Relaxed structures from a DFT study of these cases:
- an inhibitor layer of 3-hexyne (bound by hexyne + H* → C6H11*) on amorphous HfO2 with 6.7 OH per nm²
- a full inhibitor layer of 3-hexyne (bound by hexyne + H* → C6H11*) on amorphous HfO2 with 6.7 OH per nm²

They can include metastable forms and reference structures, such as a clean host or a free molecule. Learned potentials proposed many of the starting structures, and made any amorphous part.

A slab (H14Hf28O63), relaxed in r2SCAN+rVV10 with the first 49 atoms held:
105
Lattice="11.0452 0 0 -0.3012 10.8186 0 0 0 32.5" pbc="T T F"
H 3.936 6.808 6
O 4.147 7.473 6.655
H 0.503 1.544 7.021
H 2.618 3.776 7.005
O 1.034 0.885 7.479
O 1.971 3.436 7.627
H 6.892 8.544 7.691
O 1.544 9.102 7.869
O 9.528 8.735 8.066
Hf 3.057 7.979 8.209
H 4.377 10.627 8.22
O 2.018 6.307 8.3
O 4.565 9.685 8.312
O 6.901 8.257 8.61
Hf -0.088 9.996 8.559
O 10.165 4.413 8.75
Hf 2.333 1.742 8.914
O 4.261 1.958 8.916
Hf 1.026 4.792 8.981
H 6.879 6.044 8.958
O 9.872 0.572 9.287
O 6.962 5.309 9.578
O 7.571 2.533 9.751
Hf 8.725 8.243 9.782
O 1.72 0.124 9.932
Hf 5.617 9.168 10.042
O 1.548 3.061 10.13
Hf 8.717 4.309 10.109
O 3.958 7.954 10.117
Hf 5.618 2.347 10.356
O 9.403 6.454 10.389
O 10.53 9.066 10.431
O 5.564 0.263 10.567
Hf 8.797 1.012 10.78
O 7.66 9.826 10.836
O 0.983 5.385 10.872
O 5.046 4.194 10.951
O 6.887 7.56 10.973
O 9.74 2.813 11.216
Hf 6.206 5.764 11.69
O 1.466 8.172 11.661
Hf 0.733 10.249 11.7
Hf -0.152 6.857 11.828
Hf 0.517 3.438 11.92
O 7.726 4.499 11.956
O 4.279 2.079 12.061
O 6.846 1.814 12.203
Hf 3.387 7.977 12.179
O 5.192 9.052 12.168
O 9.958 0.163 12.261
O 0.979 1.477 12.338
O 4.172 6.112 12.325
O 2.798 10.178 12.55
Hf 5.153 0.3 12.634
O 10.298 5.036 12.595
Hf 7.383 8.697 12.744
Hf 4.025 4.007 12.764
O 9.407 8.09 12.79
O 2.09 3.863 13.161
O 6.734 6.883 13.467
O 6.689 10.458 13.488
Hf 7.481 3.124 13.612
O 5.769 4.236 13.612
O 0.451 9.903 13.727
O 0.391 6.869 13.917
Hf 10.79 1.062 13.99
O -0.071 3.152 14.232
O 3.019 8.108 14.239
O 8.86 1.723 14.259
O 4.432 0.155 14.532
Hf 10.225 5.15 14.581
O 8.281 4.694 14.806
Hf 10.159 8.592 14.752
O 7.942 8.762 14.834
Hf 2.249 10.084 14.759
H 5.793 4.868 14.922
O 3.204 5.192 15.013
Hf 7.915 0.126 15.141
O 1.574 1.223 15.07
O 6.565 1.859 15.096
Hf 1.864 3.328 15.166
O 3.9 2.854 15.328
Hf 7.419 6.694 15.377
Hf 1.934 6.799 15.374
O 9.631 10.518 15.393
O 9.46 6.836 15.617
O 0.749 5.048 15.818
O 5.877 5.314 15.84
O 0.995 8.617 15.857
Hf 4.934 1.318 16.093
O 3.12 10.669 16.71
O 6.253 10.696 16.716
Hf 4.192 4.665 16.805
O 6.645 7.643 16.961
H 6.161 9.767 17.001
O 2.961 6.456 17.165
O 2.354 3.589 17.254
H 6.063 7.14 17.55
H 2.523 10.713 17.461
O 5.073 2.802 17.615
H 1.684 4.16 17.648
H 3.166 6.916 17.982
H 5.581 2.813 18.427
O 4.905 5.527 18.493
H 5.6 5.178 19.053

A slab (C12H34Hf28O63), relaxed in r2SCAN+rVV10 with the first 49 atoms held:
137
Lattice="11.0452 0 0 -0.3012 10.8186 0 0 0 32.5" pbc="T T F"
H 3.936 6.808 6
O 4.147 7.473 6.655
H 0.503 1.544 7.021
H 2.618 3.776 7.005
O 1.034 0.885 7.479
O 1.971 3.436 7.627
H 6.892 8.544 7.691
O 1.544 9.102 7.869
O 9.528 8.735 8.066
Hf 3.057 7.979 8.209
H 4.377 10.627 8.22
O 2.018 6.307 8.3
O 4.565 9.685 8.312
O 6.901 8.257 8.61
Hf -0.088 9.996 8.559
O 10.165 4.413 8.75
Hf 2.333 1.742 8.914
O 4.261 1.958 8.916
Hf 1.026 4.792 8.981
H 6.879 6.044 8.958
O 9.872 0.572 9.287
O 6.962 5.309 9.578
O 7.571 2.533 9.751
Hf 8.725 8.243 9.782
O 1.72 0.124 9.932
Hf 5.617 9.168 10.042
O 1.548 3.061 10.13
Hf 8.717 4.309 10.109
O 3.958 7.954 10.117
Hf 5.618 2.347 10.356
O 9.403 6.454 10.389
O 10.53 9.066 10.431
O 5.564 0.263 10.567
Hf 8.797 1.012 10.78
O 7.66 9.826 10.836
O 0.983 5.385 10.872
O 5.046 4.194 10.951
O 6.887 7.56 10.973
O 9.74 2.813 11.216
Hf 6.206 5.764 11.69
O 1.466 8.172 11.661
Hf 0.733 10.249 11.7
Hf -0.152 6.857 11.828
Hf 0.517 3.438 11.92
O 7.726 4.499 11.956
O 4.279 2.079 12.061
O 6.846 1.814 12.203
Hf 3.387 7.977 12.179
O 5.192 9.052 12.168
O 9.949 0.167 12.27
O 0.976 1.476 12.338
O 4.173 6.115 12.329
O 2.79 10.176 12.55
Hf 5.166 0.304 12.639
O 10.294 5.04 12.596
Hf 7.388 8.695 12.749
Hf 4.023 4 12.771
O 9.414 8.094 12.798
O 2.082 3.877 13.15
O 6.76 6.881 13.469
O 6.697 10.457 13.494
Hf 7.478 3.133 13.6
O 5.782 4.275 13.583
O 0.447 9.904 13.729
O 0.408 6.863 13.921
Hf 10.785 1.063 13.99
O -0.077 3.156 14.223
O 8.858 1.737 14.28
O 3.016 8.106 14.251
O 4.443 0.108 14.529
Hf 10.234 5.154 14.582
O 8.279 4.711 14.824
H 5.741 4.966 14.842
Hf 10.162 8.601 14.753
O 7.937 8.761 14.847
Hf 2.25 10.077 14.756
O 6.526 1.877 15.015
O 3.178 5.206 14.997
Hf 7.912 0.145 15.149
O 1.569 1.227 15.066
Hf 1.851 3.324 15.147
O 3.896 2.877 15.22
Hf 7.446 6.678 15.39
Hf 1.933 6.796 15.392
O 9.623 10.524 15.392
O 9.485 6.836 15.611
O 0.742 5.043 15.835
O 5.819 5.397 15.771
O 0.993 8.623 15.867
Hf 4.919 1.347 16.056
O 3.111 10.701 16.701
O 6.592 0.069 16.762
Hf 4.2 4.641 16.764
O 6.925 7.52 17.1
H 9.145 2.934 17.223
O 2.365 3.557 17.223
O 3.003 6.422 17.196
H 7.208 4.403 17.384
H 6.171 10.116 17.361
H 2.504 10.787 17.442
O 5.043 2.799 17.546
H 1.692 4.12 17.623
H 9.379 8.415 17.686
H 4.74 8.597 17.767
H 3.259 6.919 17.978
H 5.77 2.982 18.172
C 9.086 2.752 18.302
C 6.687 8.08 18.279
H 8.396 1.917 18.454
C 7.27 4.454 18.469
O 5.07 5.307 18.482
H 8.78 9.895 18.453
H 10.075 2.446 18.649
C 5.489 8.647 18.556
C 9.05 8.851 18.631
H 9.343 4.799 18.889
C 8.588 4.009 19.024
H 4.681 0.365 19.108
C 6.193 4.956 19.121
C 7.871 8.061 19.203
H 8.167 7.016 19.337
H 9.901 8.834 19.314
H 6.346 0.373 19.684
C 5.066 9.255 19.861
C 5.048 10.788 19.876
H 8.531 3.82 20.099
H 4.059 8.896 20.105
H 7.598 8.455 20.183
C 6.102 5.134 20.609
H 5.708 8.902 20.672
H 5.005 0.352 20.84
H 4.199 4.109 20.764
H 5.703 6.137 20.79
H 5.594 3.087 21.115
H 7.093 5.091 21.064
C 5.18 4.09 21.241
H 5.046 4.27 22.308
